Relaxed structures: Fm-3m CaF2(110) on P42/mnm SnO2(100)

3 cells of CaF2(110) on 4 of SnO2(100), with [1-1-2] along [001]; the film is strained by +1.1% and −3.6% in the plane and +1.1% along its normal. The learned potential PET-MAD placed the film on the substrate, for up to three pairs of terminations. DFT then relaxed up to 6 Å on each side of the interface, with the rest of the substrate held and the rest of the film rigid, and the same atoms of each slab alone.

The interface (30 Ca, 60 F, 64 O and 32 Sn atoms), relaxed in r2SCAN+rVV10:
186
Lattice="6.4097 0 0 0 9.5039 0 0 0 51.84" pbc="T T F"
O 3.204 1.725 6.727
O 6.409 1.725 6.727
O 3.204 6.477 6.727
O 6.409 6.477 6.727
Sn 1.601 2.321 7.762
Sn 4.806 2.321 7.762
Sn 1.601 7.073 7.762
Sn 4.806 7.073 7.762
O 0 3.425 8.621
O 3.205 3.425 8.621
O 0 8.177 8.621
O 3.205 8.177 8.621
O 1.601 0.973 9.279
O 4.806 0.973 9.279
O 1.601 5.725 9.279
O 4.806 5.725 9.279
Sn 3.203 0.005 10.163
Sn 6.408 0.005 10.163
Sn 3.203 4.757 10.163
Sn 6.408 4.757 10.163
O 1.601 3.822 11.071
O 4.806 3.822 11.071
O 1.601 8.574 11.071
O 4.806 8.574 11.071
O 0 1.451 11.623
O 3.205 1.451 11.623
O 0 6.203 11.623
O 3.205 6.203 11.623
Sn 1.602 2.376 12.535
Sn 4.807 2.376 12.535
Sn 1.602 7.128 12.535
Sn 4.807 7.128 12.535
O 0 3.3 13.459
O 3.205 3.3 13.459
O 0 8.052 13.459
O 3.205 8.052 13.459
O 1.602 0.923 13.988
O 4.807 0.923 13.988
O 1.602 5.676 13.988
O 4.807 5.676 13.988
Sn 0 0 14.911
Sn 3.205 0 14.911
Sn 0 4.752 14.911
Sn 3.205 4.752 14.911
O 1.602 3.828 15.835
O 4.807 3.828 15.835
O 1.602 8.58 15.835
O 4.807 8.58 15.835
O 0 1.452 16.364
O 3.205 1.452 16.364
O 0 6.204 16.364
O 3.205 6.204 16.364
Sn 1.602 2.376 17.287
Sn 4.807 2.376 17.287
Sn 1.602 7.128 17.287
Sn 4.807 7.128 17.287
O 0 3.3 18.211
O 3.205 3.3 18.211
O 0 8.052 18.211
O 3.205 8.052 18.211
O 1.602 0.923 18.74
O 4.807 0.923 18.74
O 1.602 5.676 18.74
O 4.807 5.676 18.74
Sn 0 0 19.663
Sn 3.205 0 19.663
Sn 0 4.752 19.663
Sn 3.205 4.752 19.663
O 1.599 3.829 20.578
O 4.813 3.833 20.582
O 1.601 8.58 20.577
O 4.807 8.584 20.593
O 3.22 1.444 21.124
O 6.399 1.451 21.125
O 3.209 6.209 21.104
O 6.403 6.219 21.092
Sn 1.597 2.382 22.03
Sn 4.824 2.394 22.048
Sn 1.598 7.112 22.014
Sn 4.803 7.124 22.037
O 3.21 3.315 22.892
O 0.007 8.077 22.925
O 0.015 3.329 22.999
O 3.178 8.074 22.951
O 1.583 0.967 23.484
O 1.619 5.733 23.498
O 4.837 5.729 23.501
O 4.786 1.059 23.627
Sn 3.247 4.733 24.308
Sn 6.356 9.427 24.4
Sn 3.169 9.469 24.427
Sn 0.041 4.725 24.568
O 4.748 8.638 25.338
O 1.764 4.032 25.437
O 4.745 4.018 25.461
O 1.541 9.127 25.589
F 0.046 6.306 25.773
F 3.322 1.449 27.416
Ca 3.129 3.703 27.494
F 3.649 5.933 27.61
Ca 5.495 7.272 27.552
F 5.602 0.014 27.68
F 1.024 2.891 27.747
Ca 1.302 0.592 27.82
F 1.223 7.823 27.892
F 4.453 3.077 29.342
F 0.013 5.991 29.364
Ca 4.477 0.688 29.493
F 2.306 4.551 29.534
Ca 2.362 6.866 29.474
F 4.466 7.818 29.512
Ca 0.201 3.723 29.643
F 2.385 9.374 29.641
F 0.199 1.416 29.727
Ca 5.54 6.939 31.426
F 1.288 7.676 31.41
Ca 1.29 0.573 31.523
F 3.475 1.47 31.459
F 1.288 2.972 31.521
Ca 3.417 3.783 31.469
F 5.563 4.559 31.499
F 3.406 6.122 31.451
F 5.527 9.274 31.49
Ca 4.489 0.595 33.407
F 0.236 1.401 33.405
F 4.471 2.958 33.406
Ca 0.216 3.763 33.407
F 2.372 4.569 33.405
F 0.198 6.126 33.406
Ca 2.352 6.931 33.407
F 4.509 7.737 33.405
F 2.334 9.294 33.406
Ca 1.284 0.595 35.347
F 3.441 1.401 35.346
F 1.266 2.958 35.346
Ca 3.421 3.763 35.347
F 5.577 4.569 35.346
F 3.402 6.126 35.346
Ca 5.557 6.931 35.347
F 1.304 7.737 35.346
F 5.539 9.294 35.346
Ca 4.489 0.595 37.288
F 0.236 1.401 37.286
F 4.471 2.958 37.287
Ca 0.216 3.763 37.288
F 2.372 4.569 37.286
F 0.198 6.126 37.287
Ca 2.352 6.931 37.288
F 4.509 7.737 37.286
F 2.334 9.294 37.287
Ca 1.284 0.595 39.228
F 3.441 1.401 39.227
F 1.266 2.958 39.227
Ca 3.421 3.763 39.228
F 5.577 4.569 39.227
F 3.402 6.126 39.227
Ca 5.557 6.931 39.228
F 1.304 7.737 39.227
F 5.539 9.294 39.227
Ca 4.491 0.595 41.148
Ca 0.218 3.763 41.148
Ca 2.355 6.931 41.148
F 0.242 1.398 41.178
F 4.472 2.958 41.177
F 2.379 4.566 41.178
F 0.199 6.126 41.177
F 4.515 7.734 41.178
F 2.336 9.294 41.177
F 3.437 1.4 43.087
F 1.276 2.958 43.084
F 5.573 4.568 43.087
F 3.412 6.126 43.084
F 1.3 7.736 43.087
F 5.549 9.294 43.084
Ca 1.287 0.593 43.18
Ca 3.424 3.761 43.18
Ca 5.56 6.929 43.18
Ca 4.495 0.594 44.889
Ca 0.222 3.762 44.889
Ca 2.359 6.93 44.889
F 0.206 1.444 45.065
F 4.517 2.91 45.066
F 2.343 4.612 45.065
F 0.244 6.078 45.066
F 4.479 7.78 45.065
F 2.381 9.246 45.066

The strained slab of Fm-3m CaF2(110) alone (30 Ca and 60 F atoms), relaxed in r2SCAN+rVV10:
90
Lattice="6.4097 0 0 0 9.5039 0 0 0 30.72" pbc="T T F"
F 3.408 1.452 6.634
F 1.306 2.924 6.635
F 5.544 4.62 6.634
F 3.443 6.092 6.635
F 1.271 7.788 6.634
F 5.58 9.26 6.635
Ca 1.288 0.605 6.793
Ca 3.425 3.773 6.793
Ca 5.561 6.941 6.793
Ca 4.492 0.605 8.51
Ca 0.219 3.773 8.51
Ca 2.356 6.941 8.51
F 0.231 1.409 8.601
F 4.48 2.969 8.602
F 2.367 4.577 8.601
F 0.207 6.137 8.602
F 4.504 7.745 8.601
F 2.344 9.305 8.602
Ca 1.286 0.606 10.537
F 3.442 1.409 10.507
F 1.266 2.97 10.507
Ca 3.422 3.773 10.537
F 5.579 4.577 10.507
F 3.402 6.138 10.507
Ca 5.559 6.941 10.537
F 1.305 7.745 10.507
F 5.539 9.306 10.507
F 0.235 1.411 12.449
F 4.47 2.969 12.449
F 2.372 4.579 12.449
F 0.197 6.137 12.449
F 4.508 7.747 12.449
F 2.334 9.305 12.449
Ca 4.488 0.606 12.45
Ca 0.215 3.774 12.45
Ca 2.352 6.942 12.45
Ca 1.284 0.606 14.391
F 3.44 1.411 14.389
F 1.265 2.969 14.39
Ca 3.42 3.774 14.391
F 5.577 4.579 14.389
F 3.402 6.137 14.39
Ca 5.557 6.942 14.391
F 1.304 7.747 14.389
F 5.538 9.305 14.39
Ca 4.488 0.606 16.331
F 0.235 1.411 16.33
F 4.47 2.969 16.33
Ca 0.215 3.774 16.331
F 2.372 4.579 16.33
F 0.197 6.137 16.33
Ca 2.352 6.942 16.331
F 4.508 7.747 16.33
F 2.334 9.305 16.33
Ca 1.284 0.606 18.272
F 3.44 1.411 18.27
F 1.265 2.969 18.271
Ca 3.42 3.774 18.272
F 5.577 4.579 18.27
F 3.402 6.137 18.271
Ca 5.557 6.942 18.272
F 1.304 7.747 18.27
F 5.538 9.305 18.271
Ca 4.491 0.605 20.191
F 0.242 1.408 20.222
F 4.472 2.969 20.221
Ca 0.218 3.773 20.191
F 2.378 4.576 20.222
F 0.199 6.137 20.221
Ca 2.354 6.941 20.191
F 4.515 7.744 20.222
F 2.335 9.305 20.221
F 3.436 1.41 22.13
F 1.275 2.969 22.128
F 5.572 4.578 22.13
F 3.412 6.137 22.128
F 1.299 7.746 22.13
F 5.548 9.305 22.128
Ca 1.287 0.604 22.224
Ca 3.423 3.772 22.224
Ca 5.56 6.94 22.224
Ca 4.495 0.605 23.933
Ca 0.222 3.773 23.933
Ca 2.358 6.941 23.933
F 0.205 1.455 24.109
F 4.517 2.92 24.109
F 2.342 4.623 24.109
F 0.244 6.088 24.109
F 4.479 7.791 24.109
F 2.38 9.256 24.109
